Relaxed structures: amorphous Ge22Te28S25Se25

A learned potential made each cell by melting and quenching, and DFT then relaxed it at 0 K.

A cell of the glass, with its volume free (22 Ge, 25 S, 25 Se and 28 Te atoms), relaxed in r2SCAN+rVV10:
100
Lattice="14.606 0 0 0 14.606 0 0 0 14.606" pbc="T T T"
Ge 0.085 13.078 0.023
Ge 1.565 4.444 0.138
Se 9.189 9.245 0.064
Ge 13.699 10.262 0.106
Ge 7.216 7.941 0.329
S 12.669 12.236 0.512
Se 9.562 13.308 0.583
Te 5.142 3.852 0.783
Se 13.046 1.474 0.936
Te 11.757 5.175 1.099
Te 7.17 14.05 1.198
Se 1.17 14.346 1.729
Te 7.877 2.048 1.906
Te 13.716 8.465 1.925
S 3.015 9.135 2.142
Ge 13.487 3.527 2.208
S 1.019 4.228 2.289
Te 2.861 12.594 2.429
Se 6.801 7.429 2.609
Te 9.791 4.616 2.938
S 10.384 8.72 3.138
Ge 1.153 9.184 3.317
Te 3.672 7 3.459
Ge 8.977 7.027 3.553
Te 5.746 12.361 3.745
Se 7.893 10.973 3.761
Te 10.356 14.454 4.014
Se 7.119 1.742 4.403
Te 13.04 14.422 4.431
Se 13.047 11.725 4.575
Te 12.951 3.022 4.666
Se 1.425 7.259 4.724
Te 0.936 11.354 4.833
Te 3.863 4.318 4.921
Se 4.278 10.546 4.875
Te 6.697 4.09 5.133
Se 1.061 1.859 5.262
Ge 10.634 8.731 5.378
Te 3.456 0.423 5.84
S 8.997 7.238 5.801
S 12.712 8.028 5.798
Ge 8.195 11.178 6.089
S 10.33 10.65 6.491
Te 10.266 14.244 6.77
Se 7.9 13.365 7.009
Ge 4.84 10.781 7.146
Se 5.61 6.815 7.321
Te 9.523 3.936 7.445
Ge 3.964 5.091 7.41
S 6.905 9.88 7.403
Te 0.643 2.56 7.665
Se 2.888 9.622 7.889
Te 13.138 9.08 7.983
Te 0.626 12.771 8.03
Ge 3.212 1.646 8.056
S 2.08 6.077 8.108
S 4.91 12.744 8.213
Se 11.854 4.368 8.377
S 4.53 3.331 8.683
Te 8.696 1.795 8.865
Te 14.06 0.396 9.047
Te 10.725 8.326 9.033
Ge 2.949 12.942 9.302
Ge 5.883 7.27 9.648
S 8.028 6.718 9.905
Ge 11.58 6.069 10.016
Se 3.274 0.527 10.157
Ge 3.393 9.659 10.187
Ge 2.624 6.17 10.293
S 13.781 6.394 10.385
S 5.602 9.359 10.38
Te 11.129 12.284 10.479
Se 7.284 3.29 10.551
S 4.752 5.842 10.9
Te 13.428 10.926 11.103
S 2.964 11.633 11.141
S 1.876 4.266 11.16
Se 1.891 8.2 11.308
Se 13.105 2.844 11.773
Ge 14.415 4.81 11.804
Se 11.307 14.483 11.766
Ge 8.71 6.935 12.042
S 7.512 14.34 11.975
Se 10.579 5.479 12.092
Se 8.952 9.279 12.336
Ge 7.278 1.943 12.423
S 0.116 14.269 12.723
Se 12.776 9.161 12.819
Ge 9.402 14.559 13.175
Ge 14.288 1.701 13.54
Se 5.165 2.097 13.541
S 9.162 2.158 13.674
S 7.476 6.061 13.684
S 1.756 2.42 13.817
S 14.533 5.718 13.857
Te 5.065 9.039 14.035
Se 5.968 11.454 14.142
S 1.113 11.132 14.239
S 3.523 5.424 14.389
Te 4.033 13.058 14.457

A cell of the glass, with its volume free (22 Ge, 25 S, 25 Se and 28 Te atoms), relaxed in r2SCAN+rVV10:
100
Lattice="14.6023 0 0 0 14.6023 0 0 0 14.6023" pbc="T T T"
Se 13.774 5.752 0.113
Te 5.919 5.76 0.265
S 2.678 6.99 0.264
Ge 0.556 7.6 0.627
Ge 8.809 10.28 0.627
Te 9.838 4.779 0.674
S 1.569 10.736 0.831
Te 4.073 1.989 0.85
Se 6.607 9.444 0.948
Te 0.8 0.077 0.97
S 10.264 8.68 1.189
S 9.472 12.135 1.718
Te 11.724 1.496 1.956
Te 3.98 12.726 2.032
Se 6.932 5.75 2.633
S 0.343 7.96 2.849
Ge 0.62 10.202 2.793
Se 13.065 11.208 2.924
Se 0.961 1.553 3.021
Te 7.893 1.513 3.093
S 3.259 4.887 3.078
Se 10.821 5.33 3.143
Te 13.427 3.273 3.191
S 4.129 8.417 3.22
Ge 6.04 9.609 3.27
Te 13.946 13.602 3.254
Ge 4.9 6.339 3.675
Te 5.879 12.118 3.881
Te 9.921 3.194 4.563
S 7.502 8.654 4.722
Se 1.941 10.654 4.7
Te 1.763 13.205 4.755
Te 10.26 14.306 4.818
Te 5.863 1.622 4.863
Te 1.749 4.706 4.945
Te 13.243 6.31 5.767
S 5.017 6.176 5.914
Te 2.423 2.184 6
Te 8.742 5.199 6.044
Se 12.459 13.733 6.108
Te 11.343 11.405 6.27
Ge 6.076 8.092 6.371
Se 10.275 8.488 6.522
Se 13.626 10.155 6.569
Se 9.337 1.35 6.664
Se 4.365 9.602 6.857
Te 6.804 0.086 7.01
Ge 12.523 8.241 7.306
Se 12.68 4.481 7.467
Se 7.919 11.387 7.486
Se 4.501 13.302 7.627
Ge 5.578 11.271 8.05
Te 5.355 3.881 8.133
Te 8.113 3.715 8.246
Ge 8.73 9.25 8.199
S 7.194 7.623 8.262
Se 0.329 12.795 8.256
S 14.031 1.822 8.441
Ge 1.556 2.591 8.43
Se 2.068 4.803 9.115
S 13.216 7.77 9.373
Ge 12.359 5.731 9.503
S 2.084 9.67 9.508
Ge 0.381 0.146 9.582
S 2.458 0.991 9.699
S 10.137 6.03 9.674
S 9.722 9.643 10.139
Ge 0.826 11.438 10.128
S 5.672 10.754 10.251
S 11.821 12.396 10.255
Te 5.3 2.669 10.623
Ge 3.566 10.573 10.926
S 10.617 0.889 11.043
Ge 3.345 4.325 11.124
Se 13.219 4.273 11.167
Ge 9.993 7.677 11.19
Te 13.215 10.769 11.307
S 2.409 12.437 11.39
Se 4.534 6.347 11.567
S 0.904 7.277 11.622
Ge 12.1 13.996 11.777
Se 14.365 0.117 11.864
Se 8.989 3.907 12.568
Ge 0.188 5.386 12.574
Ge 2.859 7.542 12.714
S 8.325 7.457 12.68
S 11.664 7.605 12.655
Se 1.909 3.758 12.942
S 3.693 9.583 12.929
Ge 10.189 1.971 12.97
Se 8.854 11.188 13.034
Te 3.873 0.248 13.374
S 11.961 13.205 13.886
Te 12.539 2.339 14.046
Te 6.304 3.171 14.189
Ge 10.008 7.136 14.167
Te 5.416 12.7 14.239
Se 8.713 0.528 14.262
Se 14.569 9.7 14.263
Ge 9.77 13.013 14.268

A cell of the glass, with its volume free (22 Ge, 25 S, 25 Se and 28 Te atoms), relaxed in r2SCAN+rVV10:
100
Lattice="14.8395 0 0 0 14.8395 0 0 0 14.8395" pbc="T T T"
Se 3.798 3.049 0.026
Se 0.983 0.211 0.226
Te 13.124 0.339 0.473
Te 0.734 10.61 0.938
Te 6.466 10.702 0.888
Se 6.921 8.071 1.202
Te 5.269 1.839 1.736
Te 0.325 6.632 1.713
Te 11.423 10.441 1.73
Te 7.063 13.411 1.673
Se 14.455 4.162 2.033
S 11.225 6.315 2.096
S 4.396 5.579 2.311
Te 13.564 12.039 2.281
Se 8.096 4.71 2.522
Te 2.93 12.769 2.722
Ge 5.365 7.516 2.876
Ge 4.719 10.861 2.888
Se 11.225 2.484 2.981
Ge 5.87 4.037 3.041
Ge 12.345 4.575 2.994
S 3.615 8.908 2.997
Ge 9.174 3.153 3.955
Ge 11.607 7.208 4.1
S 8.036 1.225 4.224
S 13.053 8.941 4.178
Te 11.31 13.721 4.337
Te 4.308 14.465 4.431
S 14.483 0.798 4.552
Se 6.331 11.287 4.615
Se 6.603 7.451 4.887
S 9.884 8.255 5.022
S 12.465 5.413 5.087
Se 5.418 3.634 5.321
S 1.486 3.829 5.257
Ge 11.462 9.764 5.551
Se 10.371 11.901 5.797
Ge 13.458 14.01 5.764
Se 14.652 11.962 6.009
S 9.31 3.693 6.13
Ge 5.406 5.877 6.113
Ge 0.452 2.086 6.181
Te 4.813 12.494 6.263
Ge 8.39 1.667 6.42
S 3.317 6.649 6.352
Ge 2.301 4.813 7.099
S 1.878 0.672 7.158
Se 13.421 2.825 7.417
Se 9.774 0.162 7.624
S 6.577 1.5 7.712
S 12.172 9.651 7.661
S 6.652 5.776 7.981
S 13.155 14.414 7.967
S 3.844 3.62 8.176
Se 1.325 9.111 8.187
Se 9.962 6.582 8.342
Te 12.4 7.362 8.3
Ge 14.462 12.67 8.284
S 0.802 5.646 8.517
Se 5.252 9.472 8.487
S 8.689 10.024 8.472
Ge 2.721 1.811 8.879
Ge 7.897 0.278 9.083
Ge 14.602 3.795 9.217
Se 1.813 12.902 9.193
Ge 5.871 7.354 9.355
Ge 3.24 8.781 9.539
Se 4.368 0.366 9.783
Ge 9.178 8.272 9.794
S 7.176 13.11 9.846
Ge 1.102 10.752 9.901
Te 9.227 11.863 10.034
Se 13.631 11.291 10.094
S 12.829 4.538 10.334
S 3.904 6.784 10.268
Se 1.177 2.417 10.563
Te 8.176 3.585 10.809
S 7.411 7.502 10.972
S 8.249 1.221 11.095
Te 5.504 4.08 11.192
Se 12.379 1.019 11.263
Se 10.924 8.711 11.358
S 2.529 9.916 11.369
Se 0.133 7.156 12.217
Te 4.277 1.017 12.31
Ge 13.625 5.215 12.342
Te 11.297 13.783 12.287
Te 1.185 13.847 12.882
Se 14.805 3.423 13.341
Te 14.672 11.426 13.343
Te 4.318 13.324 13.345
Ge 12.872 2.053 13.401
Te 9.508 8.774 13.488
Se 11.787 5.78 13.641
Te 5.247 4.896 13.811
Te 7.188 13.708 13.823
Te 10.704 3.392 13.881
Te 1.669 6.553 14.209
Te 9.913 11.326 14.344
Te 10.155 0.195 14.509

A cell of the glass, with its volume free (22 Ge, 25 S, 25 Se and 28 Te atoms), relaxed in r2SCAN+rVV10:
100
Lattice="14.6817 0 0 0 14.6817 0 0 0 14.6817" pbc="T T T"
Se 12.315 10.442 0.076
Se 3.817 4.348 0.495
Te 6.443 11.925 0.741
Te 2.619 12.798 0.718
Ge 6.144 4.068 0.837
Te 0.505 5.615 1.076
Se 6.899 1.908 1.413
Te 1.716 8.031 1.625
Te 12.338 14.158 1.733
Te 10.527 9.981 1.761
Se 11.02 4.983 1.981
Ge 5.566 7.386 2.03
Te 0.258 11.921 1.975
Se 10.608 1.367 2.175
Se 7.14 5.654 2.309
Se 14.255 2.506 2.614
Te 8.184 13.14 2.58
Se 3.997 12.918 2.844
Ge 11.985 3.068 3.027
Se 3.467 7.041 3.154
Se 6.611 9.163 3.232
Ge 0.558 4.527 3.405
Te 3.405 0.711 3.459
Te 12.19 8.501 3.504
Te 5.851 1.844 3.739
Te 10.414 6.502 3.935
Te 0.212 13.743 4.004
S 2.461 3.817 4.438
S 9.253 0.719 4.87
S 14.238 5.804 4.957
Te 6.815 12.57 4.962
S 11.785 3.406 5.236
Se 10.91 11.545 5.233
S 8.036 4.216 5.347
Ge 6.012 8.448 5.432
Te 0.019 9.84 5.653
S 5.091 6.427 5.77
S 4.56 10.112 5.823
Ge 10.86 1.617 6.121
Se 1.441 2.812 6.126
Te 1.17 12.223 6.138
Ge 7.955 14.43 6.419
Ge 7.094 5.845 6.588
Se 8.032 8.039 6.64
S 12.364 0.119 6.748
Ge 12.349 10.293 6.681
Ge 0.314 4.81 6.846
Ge 11.052 12.997 7.102
Se 11.484 8.125 7.247
S 6.573 1.295 7.337
Ge 7.952 3.059 7.27
S 1.674 6.373 7.671
S 9.981 2.493 7.985
Ge 4.403 10.571 8.007
S 9.117 13.503 8.114
Se 13.137 4.307 8.239
Se 4.552 12.934 8.178
S 7.154 4.723 8.53
S 12.284 11.712 8.454
Se 2.257 9.857 8.708
S 6.062 9.634 9.182
Se 3.533 3.472 9.331
Se 0.996 14.149 9.426
Ge 2.44 5.547 9.626
Ge 11.782 8.251 9.583
S 13.952 8.773 9.675
Ge 3.219 13.536 10.078
Te 14.453 3.317 10.175
S 4.097 6.911 10.276
Se 11.261 6.134 10.513
Te 11.674 0.582 10.645
Ge 3.197 8.905 10.663
S 10.336 9.48 10.814
S 4.448 0.409 11.047
Te 10.165 2.91 11.068
Se 5.191 10.18 11.14
S 7.531 7.047 11.172
Te 5.177 3.821 11.265
Se 0.726 5.39 11.277
Ge 9.673 7.49 11.647
Ge 0.618 13.181 11.567
Ge 14.251 9.464 11.771
S 2.592 12.138 11.751
Te 8.92 12.631 11.863
Se 13.482 11.729 12.01
Se 1.716 8.774 12.515
Te 7.781 0.116 13.002
Ge 12.79 0.687 13.004
Te 5.266 13.705 13.049
Se 0.442 0.249 13.174
Te 3.791 2.585 13.326
Ge 7.379 6.625 13.369
S 7.229 4.376 13.533
Te 12.973 8.172 13.632
Te 10.288 2.994 13.786
S 12.686 2.743 13.878
S 9.507 7.215 13.87
Te 8.501 10.793 13.96
Te 5.318 7.998 14.209
S 11.578 13.857 14.153

A cell of the glass, with its volume free (22 Ge, 25 S, 25 Se and 28 Te atoms), relaxed in r2SCAN+rVV10:
100
Lattice="14.5703 0 0 0 14.5703 0 0 0 14.5703" pbc="T T T"
S 5.108 2.7 0.163
Ge 5.224 6.906 0.192
Se 0.417 7.415 0.16
Se 12.308 0.33 0.312
Te 7.62 10.612 0.429
S 8.674 1.788 0.586
Te 8.995 7.441 0.848
S 10.583 5.632 0.929
Ge 2.397 6.314 0.908
S 7.014 5.869 0.953
Ge 6.616 1.724 1.463
Te 1.329 11.324 1.624
Ge 3.992 13.961 1.738
S 3.863 7.725 1.819
Te 12.187 9.18 1.761
Te 9.084 12.44 1.765
S 6.217 14.152 1.917
S 1.993 4.463 2.179
Se 3.755 11.715 2.406
Te 0.576 0.502 2.735
Se 2.997 1.141 3.005
Ge 11.038 5.643 3.124
Se 12.903 4.059 3.248
Te 11.297 11.347 3.163
Se 6.296 3.072 3.369
S 9.954 1.945 3.466
Se 11.781 7.638 4.04
Ge 8.446 3.307 4.349
Ge 2.04 5.09 4.292
S 9.128 5.413 4.319
Te 0.455 10.76 4.3
Ge 11.756 2.582 4.642
Se 1.566 7.404 4.56
S 6.245 11.965 4.736
Se 5.451 8.403 4.764
Se 9.297 13.723 4.858
Se 12.867 0.582 5.229
Se 8.941 9.676 5.43
Se 0.983 3.4 5.624
Se 4.188 5.046 5.673
Ge 3.589 7.484 5.835
Te 1.111 12.93 5.813
Te 5.138 13.783 5.821
Ge 8.179 11.885 5.856
S 7.847 2.572 6.392
Ge 11.094 14.031 6.386
S 11.372 3.73 6.521
Ge 7.047 8.74 6.57
Se 12.164 12.06 6.932
Se 3.364 12.297 6.859
Te 13.409 8.769 7.14
Ge 2.738 3.737 7.192
Se 7.807 6.631 7.364
Ge 9.769 2.547 7.515
S 3.69 1.78 7.715
Se 14.166 6.465 7.853
Se 3.265 8.372 7.969
S 10.39 0.511 8.238
Te 7.924 12.3 8.427
Te 6.096 10.242 8.527
Te 9.404 7.87 8.932
Ge 1.641 6.874 8.975
S 5.853 4.353 9.317
Se 2.375 4.632 9.318
Te 11.084 11.236 9.292
S 9.616 3.734 9.396
S 6.814 1.165 9.52
Te 13.297 2.772 9.522
Ge 4.897 2.323 9.564
Te 1.6 12.123 9.611
Te 13.621 10.081 9.682
Ge 7.607 3.186 10.112
Se 3.767 13.25 10.6
Te 13.652 0.54 11.108
Se 1.906 7.907 11.141
Te 8.633 6.66 11.292
Te 5.924 6.99 11.406
Se 3.488 2.149 11.492
Se 12.799 6.584 11.552
Te 4.707 11.16 11.607
Ge 13.273 4.244 11.653
Se 9.825 0.301 11.877
Te 10.642 9.881 12.019
Te 0.583 11.81 12.152
S 7.591 3.452 12.321
Te 8.109 10.99 12.289
S 0.78 4.388 12.537
Ge 0.418 6.596 12.486
Ge 11.804 1.298 12.763
S 6.485 14.433 12.793
Ge 8.096 1.398 13.031
S 11.691 3.499 13.046
Ge 4.687 1.073 13.269
S 5.681 8.518 13.284
Te 2.646 10.398 13.388
Te 11.722 12.136 13.387
S 3.676 5.553 13.816
S 3.235 14.168 14.154
Te 0.317 0.602 14.504
S 13.312 10.754 14.494

A cell of the glass, with its volume free (22 Ge, 25 S, 25 Se and 28 Te atoms), relaxed in r2SCAN+rVV10:
100
Lattice="14.7398 0 0 0 14.7398 0 0 0 14.7398" pbc="T T T"
Ge 6.492 12.627 0.143
Ge 8.678 9.481 0.299
S 7.224 3.047 0.454
Te 8.975 12.015 0.622
Ge 8.011 0.983 0.723
S 13.085 6.039 0.654
Te 2.496 6.383 0.814
S 6.038 14.684 0.974
Se 3.246 2.438 1.193
Ge 11.581 4.513 1.204
Ge 13.64 11 1.258
Te 4.633 11.27 1.311
S 9.602 5.514 1.386
Ge 12.106 7.896 1.452
S 0.894 11.97 1.483
S 14.089 8.888 1.73
Te 0.891 3.104 1.788
Se 7.601 8.202 1.942
S 11.968 11.866 2.486
Se 9.478 0.59 2.591
Se 12.318 3.108 2.98
Ge 3.394 5.9 3.205
Se 5.741 5.728 3.262
S 11.241 7.632 3.504
Ge 9.1 8.322 3.763
Te 14.535 14.479 3.905
Te 6.351 13.545 3.979
Te 9.127 2.558 4.136
S 14.103 6.279 4.234
Te 3.958 0.082 4.418
Ge 12.946 12.498 4.449
Se 2.506 4.044 4.458
S 2.516 7.551 4.475
Se 5.49 9.503 4.712
Ge 12.886 4.52 4.83
Se 9.312 10.404 4.865
Ge 6.096 7.22 5.058
Ge 1.275 5.885 5.325
S 8.296 6.853 5.263
Se 13.607 10.363 5.319
Te 6.879 1.851 5.719
Te 2.783 12.708 5.836
Te 10.874 13.43 5.788
S 14.034 2.996 5.976
Se 10.976 5.335 5.96
Ge 7.243 10.385 6.064
Se 0.844 14.319 6.215
Te 1.029 10.237 6.737
Te 6.947 12.89 6.656
S 5.09 6.452 6.894
Te 7.527 3.711 7.644
Se 1.15 5.936 7.698
Ge 14.53 4.002 7.905
S 7.391 9.1 7.937
Ge 5.269 8.332 8.136
Se 3.795 10.153 8.126
Ge 10.915 4.482 8.193
S 12.438 0.937 8.342
Te 11.857 13.245 8.286
Se 10.914 10.103 8.42
Se 9.62 2.54 8.592
S 1.017 2.43 8.938
Te 12.618 8.296 8.905
Se 9.7 6.356 9.144
S 12.862 4.521 9.309
Te 14.639 10.168 9.35
Te 5.097 1.372 9.606
Ge 14.105 1.104 9.773
Te 7.758 11.809 9.763
Se 3.945 13.864 9.832
Se 0.141 13.646 10.195
S 8.405 14.099 10.251
Te 4.249 4.825 10.398
Te 2.411 8.799 10.381
Te 5.153 7.425 10.62
Te 9.833 10.387 10.774
Te 1.51 5.086 11.052
Ge 2.14 14.258 11.32
Te 10.318 6.34 11.591
S 13.236 1.925 11.654
Se 6.03 1.788 11.933
S 2.159 1.561 12.194
Ge 7.365 14.553 12.18
Se 8.254 5.049 12.449
Se 1.527 7.234 12.361
S 6.08 12.788 12.695
Ge 0.127 1.627 13.145
Se 7.42 8.92 13.117
Se 2.461 12.711 13.08
S 9.053 0.301 13.592
Se 13.301 11.434 13.676
Te 3.766 9.882 13.853
Ge 0.406 12.843 14.213
S 11.028 3.059 14.328
S 0.028 3.522 14.287
Te 5.393 7.683 14.255
Te 4 4.431 14.409
Se 10.916 8.857 14.397
Ge 9.053 4.115 14.458
S 14.379 0.133 14.715
